Relaxed point defects in Ga2TeSe (P-6m2)

Each is one defect in a periodic cell, named by the atoms that it adds and removes. Nearby atoms may have rearranged, and its site needn't be the most stable one. Unless it was free, the lattice is the bulk crystal's, which may come from another functional.

One interstitial Te atom (Ga28Se14Te15, charge -2), loosely relaxed in r2SCAN+rVV10:
57
Lattice="7.8383 6.7882 0 -1.9596 10.1823 0 0 0 16.5241" pbc="T T T"
Ga -0.016 2.227 1.097
Ga 1.983 5.617 1.134
Ga 5.94 5.601 1.136
Ga 0.004 8.965 1.122
Ga 3.967 8.976 1.12
Ga 5.948 12.39 1.105
Ga 1.99 12.372 1.152
Te 3.969 4.478 2.442
Te -0.018 11.246 2.407
Te 4.008 11.245 2.424
Te 0.052 4.464 2.471
Te 2.001 7.888 2.456
Te 5.922 7.861 2.48
Te 5.921 14.62 2.486
Te 1.938 11.916 5.278
Se 1.781 5.894 5.669
Se 5.889 5.786 5.773
Se 0.071 2.399 5.92
Se 3.974 9.012 5.879
Se -0.328 9.079 5.864
Se 5.819 12.418 5.959
Ga 1.756 8.087 6.773
Ga 5.975 7.952 6.901
Ga 3.834 11.284 6.923
Ga 0.095 4.66 6.955
Ga 0.033 11.34 6.952
Ga 5.657 14.699 6.976
Ga 3.794 5.977 7.386
Se 3.704 3.628 7.886
Ga 2.23 7.668 9.156
Ga 5.853 7.798 9.339
Ga 0.07 4.483 9.402
Ga 0.048 11.178 9.418
Ga 3.816 11.245 9.388
Ga 5.815 14.635 9.409
Ga 3.856 4.293 10.088
Se 0.032 2.203 10.443
Se -0.023 8.889 10.399
Se 3.932 8.947 10.441
Se 5.83 12.34 10.432
Se 5.9 5.627 10.652
Se 1.869 5.681 10.7
Se 1.939 12.079 10.876
Te 0.052 4.471 13.853
Te 2.004 7.874 13.887
Te 5.919 7.854 13.866
Te 0.016 11.247 13.932
Te 3.985 11.248 13.929
Te 5.927 14.637 13.851
Te 3.97 4.463 13.962
Ga -0.005 2.233 15.213
Ga 1.967 5.617 15.234
Ga 5.957 5.61 15.234
Ga 0.014 8.968 15.227
Ga 3.964 8.974 15.231
Ga 5.948 12.402 15.218
Ga 1.987 12.358 15.258

One interstitial Te atom (Ga28Se14Te15, charge -4), loosely relaxed in r2SCAN+rVV10:
57
Lattice="7.8383 6.7882 0 -1.9596 10.1823 0 0 0 16.5241" pbc="T T T"
Ga 2.191 12.504 0.909
Ga 4.091 9.068 1.024
Ga 5.95 12.526 0.97
Ga 0.083 2.344 1.111
Ga 2.072 5.735 1.134
Ga 0.112 9.093 1.135
Ga 6.02 5.765 1.197
Te 0.237 11.461 2.276
Te 4.052 4.541 2.392
Te 0.089 4.61 2.398
Te 2.112 8.004 2.444
Te 4.057 11.357 2.367
Te 6.008 8.024 2.545
Te 6.021 14.686 2.458
Te -1.611 10.292 4.456
Se -0.423 2.661 6.045
Se 0.073 8.224 6.03
Se 3.724 8.939 6.146
Se 1.812 12.258 6.098
Se 1.993 5.405 6.168
Se 5.724 5.592 6.228
Se 5.587 12.433 6.161
Ga -0.511 10.978 6.871
Ga 5.786 7.983 7.13
Ga -0.186 4.696 7.245
Ga 3.717 11.208 7.215
Ga 5.806 14.652 7.184
Ga 3.848 4.252 7.251
Ga 1.97 7.594 7.3
Ga 0.018 11.679 9.355
Ga 5.856 7.986 9.55
Ga 5.906 14.81 9.585
Ga 3.951 4.414 9.668
Ga -0.038 4.638 9.652
Ga 1.936 7.87 9.678
Ga 3.884 11.347 9.653
Se 5.874 5.748 10.632
Se 0.007 9.127 10.591
Se -0.179 2.377 10.697
Se 3.87 9.041 10.693
Se 5.844 12.538 10.694
Se 1.984 5.59 10.755
Se 2.198 12.534 10.959
Te 4.03 11.336 13.649
Te 0.155 4.555 13.856
Te 4.048 4.683 13.88
Te 2.005 7.953 13.851
Te 5.968 7.987 13.897
Te 0.103 11.363 13.932
Te 5.946 14.778 13.904
Ga 3.929 9.186 15.148
Ga 5.936 12.407 15.094
Ga 2.185 12.542 15.05
Ga 0.066 2.328 15.23
Ga 2.05 5.726 15.242
Ga 0.081 9.076 15.242
Ga 5.982 5.764 15.296

One interstitial Te atom (Ga28Se14Te15, charge +3, atomic moments summing to 0.6 μB), relaxed in r2SCAN+rVV10:
57
Lattice="7.8383 6.7882 0 -1.9596 10.1823 0 0 0 16.5241" pbc="T T T"
Ga 0.263 2.373 1.036
Ga 5.884 5.689 0.963
Ga 0.297 9.156 1.011
Ga 3.82 9.205 1.128
Ga 6.067 12.229 1.135
Ga 2.247 12.63 1.051
Ga 2.119 5.696 1.157
Te 6.049 14.791 2.168
Te 6.044 8 2.256
Te 0.281 11.407 2.353
Te 4.106 4.611 2.54
Te 4.057 11.391 2.545
Te 0.203 4.531 2.552
Te 2.068 7.94 2.556
Te 5.835 16.878 4.154
Se 5.706 12.402 5.947
Se 1.813 5.557 5.96
Se 3.808 8.971 5.954
Se 1.79 12.33 5.971
Se -0.167 2.143 6.117
Se 5.649 5.544 6.144
Se -0.184 8.963 6.111
Ga 3.685 4.355 7.127
Ga -0.173 4.567 7.072
Ga 1.941 7.784 7.068
Ga 3.782 11.234 7.072
Ga 5.667 7.832 7.183
Ga -0.084 11.251 7.181
Ga 5.677 14.568 7.186
Ga -0.141 4.43 9.533
Ga 1.822 7.861 9.528
Ga 3.797 11.233 9.519
Ga 3.789 4.426 9.571
Ga 5.733 7.841 9.603
Ga -0.105 11.237 9.607
Ga 5.751 14.61 9.609
Se -0.133 2.197 10.622
Se 1.807 5.591 10.566
Se 5.733 5.571 10.637
Se -0.123 8.965 10.633
Se 3.757 8.986 10.619
Se 5.747 12.336 10.626
Se 1.855 12.364 10.645
Te 3.998 4.576 13.804
Te 0.159 11.37 13.847
Te 0.149 4.602 13.903
Te 2.126 7.942 13.873
Te 6.019 8.007 13.896
Te 4.072 11.352 13.942
Te 6.02 14.745 13.926
Ga 5.94 5.704 15.092
Ga 0.174 9.116 15.139
Ga 0.168 2.326 15.16
Ga 2.099 5.707 15.247
Ga 4.04 9.081 15.219
Ga 2.089 12.538 15.156
Ga 6.025 12.5 15.231

One interstitial Te atom (Ga28Se14Te15, charge +1, atomic moments summing to 0.6 μB), loosely relaxed in r2SCAN+rVV10:
57
Lattice="7.8383 6.7882 0 -1.9596 10.1823 0 0 0 16.5241" pbc="T T T"
Ga -0.14 2.383 0.898
Ga 0.083 8.666 0.963
Ga 2.391 12.604 0.963
Ga 2.098 5.618 1.137
Ga 5.973 5.63 1.142
Ga 3.97 9.025 1.085
Ga 5.946 12.446 1.14
Te 0.176 11.26 1.517
Te 0.108 4.5 2.427
Te 5.964 7.922 2.434
Te 4.041 4.475 2.52
Te 2.06 7.895 2.484
Te 4.024 11.259 2.489
Te 5.981 14.7 2.512
Te 1.239 1.54 4.032
Se 1.884 5.665 6.007
Se 5.784 5.679 6.003
Se 3.826 9.066 6.012
Se 5.806 12.475 6.006
Se -0.06 9.05 6.091
Se 1.917 12.434 6.094
Se -0.135 2.298 6.408
Ga 3.852 4.542 7.113
Ga 1.912 7.91 7.128
Ga 3.899 11.317 7.14
Ga 5.784 14.725 7.114
Ga -0.074 4.683 7.18
Ga 5.662 7.867 7.186
Ga 0.015 11.273 7.262
Ga 3.862 4.521 9.554
Ga -0.062 4.575 9.604
Ga 1.899 7.921 9.568
Ga 5.771 7.907 9.607
Ga 3.869 11.312 9.575
Ga 5.808 14.723 9.554
Ga -0.041 11.305 9.677
Se -0.096 2.283 10.63
Se 5.804 5.646 10.649
Se 1.915 5.667 10.651
Se -0.077 9.024 10.677
Se 3.826 9.065 10.668
Se 1.918 12.464 10.679
Se 5.797 12.474 10.653
Te 4.017 4.545 13.842
Te 0.105 4.594 13.832
Te 2.09 7.862 13.836
Te 5.933 7.873 13.814
Te 4.08 11.256 13.814
Te 5.895 14.671 13.838
Te 0.122 11.283 13.984
Ga 0.002 2.313 15.035
Ga 0.072 8.899 15.095
Ga 2.181 12.477 15.099
Ga 2.066 5.629 15.23
Ga 5.951 5.659 15.23
Ga 3.993 9.036 15.185
Ga 5.95 12.437 15.221

One interstitial Te atom (Ga28Se14Te15, charge -1, atomic moments summing to 0.6 μB), loosely relaxed in r2SCAN+rVV10:
57
Lattice="7.8383 6.7882 0 -1.9596 10.1823 0 0 0 16.5241" pbc="T T T"
Ga -0.016 2.241 1.084
Ga 1.974 5.63 1.118
Ga 5.931 5.622 1.121
Ga 0 8.982 1.11
Ga 3.956 8.997 1.102
Ga 1.982 12.384 1.135
Ga 5.939 12.409 1.092
Te 3.959 4.494 2.419
Te 1.997 7.901 2.437
Te -0.024 11.261 2.397
Te 4.001 11.263 2.409
Te 0.042 4.477 2.453
Te 5.914 7.883 2.456
Te 5.915 14.639 2.469
Te 1.952 11.948 5.302
Se 1.741 5.864 5.594
Se 6.019 5.753 5.696
Se 0.053 2.326 5.944
Se -0.18 8.999 5.946
Se 3.964 8.98 5.918
Se 5.85 12.369 5.956
Ga 3.848 5.687 6.914
Ga 5.959 7.907 6.936
Ga 1.886 7.96 6.906
Ga 0.051 11.288 6.946
Ga 3.843 11.278 6.944
Ga 0.1 4.589 6.969
Ga 5.754 14.635 6.981
Se 3.607 3.624 7.968
Ga 0.077 4.5 9.417
Ga 1.979 7.82 9.366
Ga 5.87 7.825 9.377
Ga 0.067 11.245 9.417
Ga 3.832 11.258 9.411
Ga 5.811 14.614 9.415
Ga 3.862 4.364 10.146
Se 0.021 2.214 10.448
Se -0.048 8.942 10.461
Se 3.909 8.952 10.462
Se 5.842 12.347 10.459
Se 5.921 5.637 10.652
Se 1.849 5.708 10.735
Se 1.953 12.125 10.888
Te 0.037 4.483 13.859
Te 1.993 7.892 13.887
Te 5.907 7.874 13.859
Te 0.014 11.259 13.923
Te 3.976 11.263 13.909
Te 5.916 14.651 13.852
Te 3.963 4.478 13.958
Ga -0.01 2.239 15.202
Ga 1.957 5.63 15.223
Ga 5.947 5.632 15.223
Ga 0.004 8.984 15.22
Ga 3.954 8.996 15.218
Ga 1.986 12.368 15.241
Ga 5.93 12.414 15.209

One interstitial Se atom (Ga28Se15Te14, charge +2), loosely relaxed in r2SCAN+rVV10:
57
Lattice="7.8383 6.7882 0 -1.9596 10.1823 0 0 0 16.5241" pbc="T T T"
Se -1.496 9.381 -0.001
Ga 0.109 2.369 1.219
Ga 1.885 5.824 1.195
Ga 3.883 9.088 1.201
Ga 1.925 12.32 1.212
Ga 5.912 12.611 1.245
Ga 6.199 5.681 1.649
Ga -0.188 9.119 2.116
Te 3.959 4.562 2.259
Te 5.936 8.067 2.525
Te 3.972 11.338 2.515
Te 0.036 4.622 2.572
Te 2.046 7.96 2.687
Te 0.003 11.568 2.847
Te 5.804 14.477 3.174
Se 1.919 5.627 5.925
Se 3.868 9.021 5.937
Se -0.054 2.236 5.961
Se 5.815 5.65 5.976
Se -0.04 9.032 6.003
Se 1.929 12.435 5.958
Se 5.835 12.38 6.038
Ga 3.87 4.507 7.043
Ga 1.944 7.869 7.041
Ga 5.83 7.909 7.046
Ga -0.029 11.316 7.044
Ga 0.005 4.484 7.05
Ga 3.856 11.253 7.052
Ga 5.822 14.679 7.05
Ga 0.003 4.485 9.472
Ga 3.87 4.506 9.48
Ga 1.944 7.87 9.482
Ga 5.829 7.909 9.477
Ga -0.028 11.316 9.48
Ga 3.856 11.252 9.471
Ga 5.822 14.678 9.472
Se 5.817 5.649 10.547
Se -0.041 9.031 10.521
Se 5.833 12.379 10.485
Se -0.055 2.237 10.56
Se 1.919 5.627 10.596
Se 3.868 9.02 10.587
Se 1.931 12.433 10.567
Te 5.801 14.471 13.345
Te -0.003 11.566 13.679
Te 2.05 7.962 13.839
Te 0.025 4.62 13.957
Te 5.931 8.076 13.995
Te 3.967 11.34 14.013
Te 3.941 4.555 14.246
Ga -0.191 9.115 14.403
Ga 6.175 5.682 14.833
Ga 0.107 2.365 15.312
Ga 1.878 5.824 15.326
Ga 3.881 9.09 15.329
Ga 1.92 12.319 15.316
Ga 5.905 12.614 15.29

One interstitial Se atom (Ga28Se15Te14, charge +4), loosely relaxed in r2SCAN+rVV10:
57
Lattice="7.8383 6.7882 0 -1.9596 10.1823 0 0 0 16.5241" pbc="T T T"
Ga 5.95 12.096 0.908
Ga 2.162 12.586 1.025
Ga 3.743 9.179 1.101
Ga 0 2.315 1.163
Ga 5.836 5.615 1.209
Ga 1.964 5.697 1.175
Ga 0.027 9.009 1.181
Te 5.831 7.962 2.532
Te 0.057 11.36 2.514
Te 3.984 11.431 2.52
Te 3.859 4.503 2.58
Te -0.007 4.605 2.561
Te 2.003 7.957 2.619
Te 5.875 14.655 2.686
Se -1.895 10.107 4.013
Se 1.935 5.644 5.977
Se 3.929 9.06 5.985
Se 1.923 12.42 5.999
Se 5.834 12.457 5.999
Se -0.014 2.258 6.059
Se 5.888 5.671 6.069
Se -0.034 9.072 6.099
Ga 3.872 4.487 7.054
Ga -0.031 4.576 7.072
Ga 2.018 7.893 7.052
Ga 5.853 7.947 7.13
Ga 3.901 11.308 7.098
Ga 0.002 11.349 7.154
Ga 5.863 14.663 7.155
Ga -0.028 4.491 9.531
Ga 3.939 4.532 9.538
Ga 1.923 7.938 9.53
Ga 3.905 11.303 9.544
Ga 5.862 7.908 9.568
Ga -0.013 11.311 9.599
Ga 5.869 14.7 9.593
Se 1.934 5.656 10.531
Se -0.034 2.258 10.631
Se 5.857 5.654 10.632
Se -0.015 9.045 10.638
Se 3.875 9.037 10.601
Se 5.865 12.427 10.614
Se 1.945 12.467 10.61
Te 3.92 11.283 13.818
Te 0.092 4.499 13.865
Te 3.946 4.574 13.929
Te 1.958 7.919 13.934
Te 5.891 14.749 13.913
Te 5.904 7.905 13.991
Te 0 11.287 13.956
Ga 5.905 12.429 15.031
Ga 1.979 12.457 15.132
Ga 3.913 9.073 15.201
Ga 0.012 2.294 15.261
Ga 5.891 5.637 15.302
Ga 1.968 5.676 15.274
Ga 0.002 9.03 15.274

One interstitial Se atom (Ga28Se15Te14, charge -2), loosely relaxed in r2SCAN+rVV10:
57
Lattice="7.8383 6.7882 0 -1.9596 10.1823 0 0 0 16.5241" pbc="T T T"
Ga 0.044 2.248 1.208
Ga 5.918 5.639 1.202
Ga 1.999 5.653 1.201
Ga 0.041 9.023 1.204
Ga 3.956 9.031 1.202
Ga 2.024 12.435 1.211
Ga 5.92 12.416 1.206
Te 0.06 4.515 2.54
Te 3.964 4.526 2.533
Te 5.927 7.898 2.532
Te 0.064 11.292 2.531
Te 3.985 11.275 2.548
Te 5.925 14.679 2.536
Te 2.012 7.903 2.552
Se 2.514 12.785 5.544
Se -0.179 2.348 5.769
Se -0.064 8.913 5.806
Se 2.07 5.641 6.024
Se 5.965 5.819 5.969
Se 3.805 9.127 6.012
Se 6.014 12.408 5.997
Ga 0.12 4.494 7.047
Ga 4.112 4.462 7.034
Ga 1.908 7.942 7.047
Ga -0.701 10.961 6.965
Ga 3.889 11.47 7.03
Ga 5.841 8.027 7.056
Ga 5.868 14.691 7.05
Se 0.916 11.936 8.353
Ga -0.959 10.823 9.38
Ga 0.129 4.463 9.479
Ga 4.11 4.475 9.5
Ga 1.871 7.946 9.481
Ga 5.811 8.046 9.494
Ga 3.89 11.468 9.493
Ga 5.873 14.666 9.514
Se 2.064 5.637 10.495
Se 3.781 9.128 10.512
Se 6.015 12.38 10.524
Se 5.948 5.823 10.57
Se -0.073 8.922 10.716
Se -0.188 2.335 10.75
Se 2.541 12.802 10.99
Te 0.062 4.506 13.968
Te 3.96 4.525 13.981
Te 2.017 7.899 13.96
Te 5.93 7.9 13.976
Te 0.059 11.299 13.974
Te 3.991 11.275 13.971
Te 5.921 14.682 13.98
Ga 0.044 2.247 15.308
Ga 5.914 5.643 15.311
Ga 1.996 5.65 15.313
Ga 0.043 9.028 15.302
Ga 3.96 9.028 15.311
Ga 2.022 12.432 15.302
Ga 5.928 12.415 15.308

One interstitial Se atom (Ga28Se15Te14, charge -4), loosely relaxed in r2SCAN+rVV10:
57
Lattice="7.8383 6.7882 0 -1.9596 10.1823 0 0 0 16.5241" pbc="T T T"
Ga 2.129 12.468 0.997
Ga 5.965 12.56 1.039
Ga 2.096 5.724 1.15
Ga 4.127 9.082 1.076
Ga 0.112 2.316 1.184
Ga 6.037 5.753 1.227
Ga 0.108 9.111 1.208
Te 4.063 4.54 2.428
Te 0.109 4.615 2.421
Te 0.213 11.432 2.439
Te 4.069 11.369 2.409
Te 2.137 7.994 2.453
Te 6.022 14.711 2.541
Te 6.016 8.003 2.591
Se -1.67 10.3 4.416
Se -0.452 2.659 5.925
Se 0.056 8.286 5.951
Se 1.802 12.285 6.048
Se 1.976 5.431 6.139
Se 3.705 8.954 6.125
Se 5.591 12.429 6.139
Se 5.739 5.611 6.167
Ga -0.61 10.923 6.687
Ga 5.79 7.992 7.084
Ga 5.803 14.661 7.129
Ga 3.856 4.273 7.205
Ga -0.186 4.643 7.198
Ga 3.69 11.228 7.186
Ga 1.924 7.63 7.257
Ga -0.006 11.657 9.213
Ga 5.855 7.992 9.516
Ga 5.897 14.804 9.538
Ga 3.947 4.412 9.635
Ga -0.048 4.598 9.613
Ga 1.914 7.874 9.646
Ga 3.852 11.365 9.628
Se 5.87 5.75 10.598
Se -0.013 9.133 10.55
Se -0.176 2.357 10.671
Se 1.963 5.587 10.717
Se 3.857 9.047 10.656
Se 5.843 12.528 10.652
Se 2.184 12.55 10.946
Te 4.057 11.336 13.721
Te 0.162 4.55 13.912
Te 4.07 4.657 13.906
Te 2.032 7.964 13.907
Te 6.007 7.976 13.927
Te 5.987 14.787 13.935
Te 0.119 11.362 13.955
Ga 2.184 12.526 15.126
Ga 3.986 9.165 15.195
Ga 5.958 12.435 15.157
Ga 0.096 2.314 15.29
Ga 2.082 5.717 15.262
Ga 6.002 5.749 15.321
Ga 0.101 9.096 15.305

One interstitial Se atom (Ga28Se15Te14, charge +3, atomic moments summing to 0.7 μB), loosely relaxed in r2SCAN+rVV10:
57
Lattice="7.8383 6.7882 0 -1.9596 10.1823 0 0 0 16.5241" pbc="T T T"
Ga 6.108 12.122 0.943
Ga 2.241 12.576 1.049
Ga 0.308 2.353 1.123
Ga 6.002 5.622 1.127
Ga 3.898 9.234 1.144
Ga 2.175 5.726 1.15
Ga 0.187 9.114 1.187
Te 6.118 7.974 2.397
Te 0.336 11.432 2.439
Te 0.199 4.626 2.524
Te 4.153 11.458 2.522
Te 4.084 4.57 2.557
Te 2.152 7.971 2.574
Te 6.055 14.778 2.631
Se 5.799 16.897 4.104
Se 1.758 5.6 5.995
Se 3.752 9.027 5.981
Se 1.744 12.388 6.019
Se 5.664 12.43 5.998
Se -0.209 2.211 6.07
Se 5.601 5.588 6.136
Se -0.249 9.036 6.081
Ga 3.666 4.433 7.135
Ga -0.212 4.548 7.088
Ga 1.843 7.855 7.054
Ga 5.658 7.882 7.142
Ga 3.729 11.279 7.097
Ga -0.178 11.304 7.154
Ga 5.636 14.64 7.155
Ga -0.181 4.472 9.542
Ga 1.769 7.91 9.522
Ga 3.751 11.272 9.543
Ga 3.748 4.485 9.588
Ga 5.698 7.88 9.576
Ga -0.168 11.285 9.595
Ga 5.703 14.657 9.586
Se -0.187 2.233 10.633
Se 1.765 5.645 10.575
Se 5.702 5.623 10.636
Se -0.177 9.015 10.623
Se 3.719 9.012 10.612
Se 1.794 12.411 10.64
Se 5.705 12.392 10.625
Te 4.089 11.304 13.848
Te 0.231 4.545 13.86
Te 4.098 4.59 13.865
Te 6.07 14.765 13.898
Te 6.074 7.95 13.99
Te 2.128 7.955 13.966
Te 0.195 11.32 13.952
Ga 6.061 12.468 15.065
Ga 0.206 2.328 15.235
Ga 6.044 5.648 15.234
Ga 4.097 9.092 15.238
Ga 2.173 12.521 15.167
Ga 2.145 5.684 15.251
Ga 0.162 9.072 15.292

One interstitial Se atom (Ga28Se15Te14, charge -1, atomic moments summing to 0.6 μB), loosely relaxed in r2SCAN+rVV10:
57
Lattice="7.8383 6.7882 0 -1.9596 10.1823 0 0 0 16.5241" pbc="T T T"
Ga 0.019 2.273 1.195
Ga 1.985 5.673 1.197
Ga 5.919 5.662 1.201
Ga 0.034 9.022 1.194
Ga 3.954 9.038 1.203
Ga 5.92 12.438 1.195
Ga 2.015 12.456 1.182
Te 0.053 4.53 2.537
Te 3.96 4.54 2.511
Te 2.01 7.918 2.55
Te 5.924 7.914 2.54
Te 0.052 11.308 2.487
Te 3.974 11.302 2.52
Te 5.917 14.695 2.534
Se 2.227 12.601 5.592
Se -0.036 2.32 5.78
Se 0.015 9.005 5.818
Se 2.039 5.658 6.008
Se 5.953 5.72 5.976
Se 3.927 9.095 6.015
Se 5.971 12.473 6
Ga 0.163 11.414 6.411
Ga 0.092 4.488 7.047
Ga 1.957 7.96 7.046
Ga 3.941 11.407 7.042
Ga 4.034 4.483 7.064
Ga 5.972 7.957 7.072
Ga 5.928 14.776 7.1
Se 0.801 11.807 8.611
Ga 0.083 4.434 9.482
Ga 4.046 4.428 9.543
Ga 1.843 7.915 9.481
Ga 5.791 8.008 9.512
Ga -1.065 10.724 9.469
Ga 3.837 11.434 9.509
Ga 5.845 14.63 9.555
Se 2.017 5.605 10.496
Se 3.761 9.094 10.492
Se 5.966 12.347 10.51
Se 5.894 5.778 10.567
Se -0.256 2.334 10.787
Se -0.092 8.826 10.777
Se 2.557 12.787 11.036
Te 0.051 4.525 13.963
Te 3.947 4.545 13.99
Te 2.001 7.915 13.964
Te 5.911 7.909 13.982
Te 0.042 11.311 13.966
Te 3.979 11.283 13.978
Te 5.901 14.693 13.976
Ga 0.027 2.264 15.297
Ga 1.98 5.667 15.311
Ga 5.906 5.656 15.313
Ga 0.021 9.041 15.294
Ga 3.944 9.037 15.315
Ga 2.005 12.446 15.283
Ga 5.917 12.432 15.302

One interstitial Se atom (Ga28Se15Te14, charge -3, atomic moments summing to 0.6 μB), loosely relaxed in r2SCAN+rVV10:
57
Lattice="7.8383 6.7882 0 -1.9596 10.1823 0 0 0 16.5241" pbc="T T T"
Ga 2.15 12.502 1.003
Ga 2.09 5.728 1.142
Ga 4.108 9.094 1.085
Ga 5.973 12.558 1.065
Ga 0.122 2.327 1.172
Ga 6.038 5.772 1.219
Ga 0.107 9.127 1.2
Te 0.113 4.616 2.431
Te 4.065 4.562 2.427
Te 4.069 11.378 2.42
Te 0.235 11.454 2.408
Te 2.121 7.997 2.455
Te 6.027 14.729 2.537
Te 6.021 8.03 2.576
Se -1.601 10.358 4.506
Se 1.904 12.354 6.011
Se -0.389 2.633 6.127
Se 1.942 5.485 6.097
Se 5.766 5.648 6.123
Se 3.739 8.953 6.09
Se 5.677 12.463 6.071
Se 0.081 8.479 6.17
Ga -0.35 11.094 6.561
Ga 5.754 7.967 7.13
Ga 3.79 11.229 7.132
Ga 3.87 4.389 7.157
Ga -0.169 4.722 7.243
Ga 5.768 14.653 7.162
Ga 1.998 7.638 7.302
Ga -0.106 11.29 9.165
Ga 3.879 4.446 9.589
Ga 5.804 7.931 9.56
Ga 3.856 11.293 9.579
Ga 5.811 14.7 9.581
Ga -0.052 4.62 9.654
Ga 1.967 7.829 9.693
Se -0.069 2.263 10.552
Se -0.059 9.035 10.563
Se 1.877 12.362 10.597
Se 5.807 5.666 10.657
Se 3.878 9.047 10.722
Se 5.771 12.462 10.708
Se 1.965 5.578 10.788
Te 4.034 11.366 13.752
Te 0.129 4.565 13.919
Te 4.054 4.646 13.893
Te 2.026 7.981 13.913
Te 5.995 7.985 13.908
Te 0.112 11.375 13.943
Te 5.984 14.8 13.928
Ga 2.15 12.537 15.138
Ga 2.069 5.72 15.248
Ga 3.99 9.165 15.193
Ga 5.943 12.476 15.173
Ga 0.085 2.317 15.276
Ga 5.989 5.754 15.303
Ga 0.09 9.12 15.299

Ga in place of one Te atom (Ga29Se14Te13, charge +1), relaxed in r2SCAN+rVV10:
56
Lattice="7.8383 6.7882 0 -1.9596 10.1823 0 0 0 16.5241" pbc="T T T"
Ga 0.212 8.873 1.036
Ga 2.006 5.588 1.233
Ga 5.844 5.587 1.225
Ga 2.069 12.196 1.171
Ga 5.951 12.572 1.248
Ga 3.951 9.06 1.253
Ga -0.173 2.23 1.394
Ga -0.14 11.269 1.974
Te 3.884 4.306 2.552
Te 0.006 4.563 2.609
Te 1.991 7.909 2.608
Te 4.025 11.358 2.634
Te 6.007 14.957 2.572
Te 5.742 7.806 2.668
Se -0.028 2.264 5.94
Se 1.925 5.666 5.958
Se 5.839 5.656 5.962
Se -0.03 9.079 5.957
Se 3.884 9.064 5.972
Se 1.908 12.443 5.95
Se 5.841 12.46 5.961
Ga -0.026 4.528 7.037
Ga 3.887 4.522 7.044
Ga 1.932 7.927 7.048
Ga 5.862 7.924 7.041
Ga 3.887 11.331 7.046
Ga 5.859 14.722 7.045
Ga -0.03 11.325 7.063
Ga -0.028 4.528 9.48
Ga 3.892 4.524 9.486
Ga 1.93 7.922 9.488
Ga 5.859 7.927 9.482
Ga -0.03 11.324 9.503
Ga 3.89 11.327 9.486
Ga 5.859 14.715 9.487
Se -0.041 2.275 10.581
Se 1.921 5.658 10.568
Se 5.842 5.664 10.563
Se -0.035 9.06 10.582
Se 3.884 9.059 10.559
Se 1.923 12.452 10.585
Se 5.845 12.453 10.568
Te 2.05 7.894 13.933
Te 5.87 14.7 13.945
Te 3.934 4.492 14.015
Te 5.902 7.921 14.024
Te 3.974 11.293 13.974
Te -0.048 11.359 14.005
Te 0.01 4.525 14.076
Ga 0.041 9.033 15.14
Ga 1.984 5.672 15.335
Ga 5.879 5.652 15.323
Ga 3.936 9.058 15.342
Ga 1.984 12.385 15.274
Ga 5.869 12.492 15.343
Ga -0.05 2.271 15.451

Ga in place of one Te atom (Ga29Se14Te13, charge +3), loosely relaxed in r2SCAN+rVV10:
56
Lattice="7.8383 6.7882 0 -1.9596 10.1823 0 0 0 16.5241" pbc="T T T"
Ga -0.003 8.806 1.111
Ga 2.179 12.623 1.077
Ga -0.18 2.328 1.15
Ga 5.859 5.586 1.253
Ga 1.937 5.673 1.268
Ga 3.932 9.111 1.263
Ga 5.906 12.43 1.292
Te 3.861 4.481 2.65
Te 5.897 7.858 2.616
Te 1.944 8.011 2.631
Te 3.858 11.377 2.643
Te 0.04 4.46 2.659
Te 5.928 14.766 2.662
Ga -0.443 11.065 3.789
Se 0.047 2.191 5.917
Se 5.834 5.624 5.87
Se 1.941 5.663 5.85
Se 3.937 9.04 5.851
Se -0.037 9.133 5.913
Se 1.892 12.399 5.895
Se 5.855 12.436 5.863
Ga 2.006 7.917 6.945
Ga 3.877 4.51 6.969
Ga 0.001 4.562 6.956
Ga 5.86 7.863 6.973
Ga 3.917 11.283 6.966
Ga 5.824 14.684 6.97
Ga 0.033 11.323 7.142
Ga -0.004 4.497 9.412
Ga 3.914 4.502 9.416
Ga 1.943 7.921 9.406
Ga 5.878 7.907 9.422
Ga 3.905 11.303 9.417
Ga 5.882 14.703 9.42
Ga 0.004 11.306 9.558
Se -0.038 2.264 10.536
Se 5.863 5.643 10.481
Se 1.94 5.654 10.462
Se -0.013 9.015 10.537
Se 3.898 9.035 10.483
Se 5.868 12.432 10.471
Se 1.974 12.452 10.553
Te 0.02 11.316 13.897
Te 0.029 4.563 14.044
Te 3.912 4.57 13.974
Te 2.014 7.935 14.018
Te 5.889 7.908 14.042
Te 3.983 11.318 14.012
Te 5.876 14.701 14.002
Ga 0.057 2.251 15.24
Ga 0.002 9.094 15.218
Ga 1.948 12.454 15.183
Ga 5.869 5.635 15.348
Ga 1.978 5.69 15.365
Ga 3.941 9.078 15.363
Ga 5.897 12.471 15.375

Ga in place of one Te atom (Ga29Se14Te13, charge -1), loosely relaxed in r2SCAN+rVV10:
56
Lattice="7.8383 6.7882 0 -1.9596 10.1823 0 0 0 16.5241" pbc="T T T"
Ga 0.228 9.657 1.105
Ga 1.94 5.629 1.227
Ga 4.011 9.068 1.211
Ga 1.748 11.907 1.162
Ga 5.991 12.561 1.19
Ga 5.838 5.507 1.253
Ga 0.273 1.884 1.362
Te 3.79 4.184 2.443
Te 6.121 14.962 2.436
Te -0.013 4.416 2.476
Te 5.827 7.796 2.55
Te 1.965 7.999 2.453
Te 4.014 11.396 2.486
Ga 0.005 11.47 3.241
Se 5.828 5.649 5.938
Se 1.915 5.658 5.932
Se 3.868 9.055 5.942
Se 5.833 12.457 5.938
Se -0.059 2.263 5.957
Se -0.047 9.059 5.956
Se 1.916 12.448 5.963
Ga -0.037 4.538 7.027
Ga 3.882 4.533 7.041
Ga 1.927 7.911 7.033
Ga 5.823 7.909 7.032
Ga -0.039 11.318 7.04
Ga 3.894 11.313 7.039
Ga 5.839 14.71 7.039
Ga -0.041 4.531 9.473
Ga 3.876 4.532 9.484
Ga 1.923 7.915 9.479
Ga 5.831 7.916 9.477
Ga -0.042 11.321 9.483
Ga 3.886 11.313 9.481
Ga 5.836 14.713 9.482
Se -0.061 2.27 10.557
Se 1.901 5.657 10.578
Se 5.827 5.662 10.577
Se -0.047 9.056 10.561
Se 3.866 9.054 10.57
Se 1.915 12.448 10.562
Se 5.831 12.451 10.569
Te -0.016 11.355 13.809
Te 0.009 4.486 14.027
Te 3.926 4.491 14.014
Te 1.995 7.916 13.981
Te 5.903 7.881 14.013
Te 3.971 11.316 13.956
Te 5.916 14.738 13.979
Ga 0.033 9.158 15.243
Ga 5.867 5.617 15.344
Ga 1.952 5.657 15.326
Ga 3.951 9.065 15.308
Ga 1.92 12.358 15.274
Ga 5.899 12.488 15.3
Ga 0.023 2.201 15.423
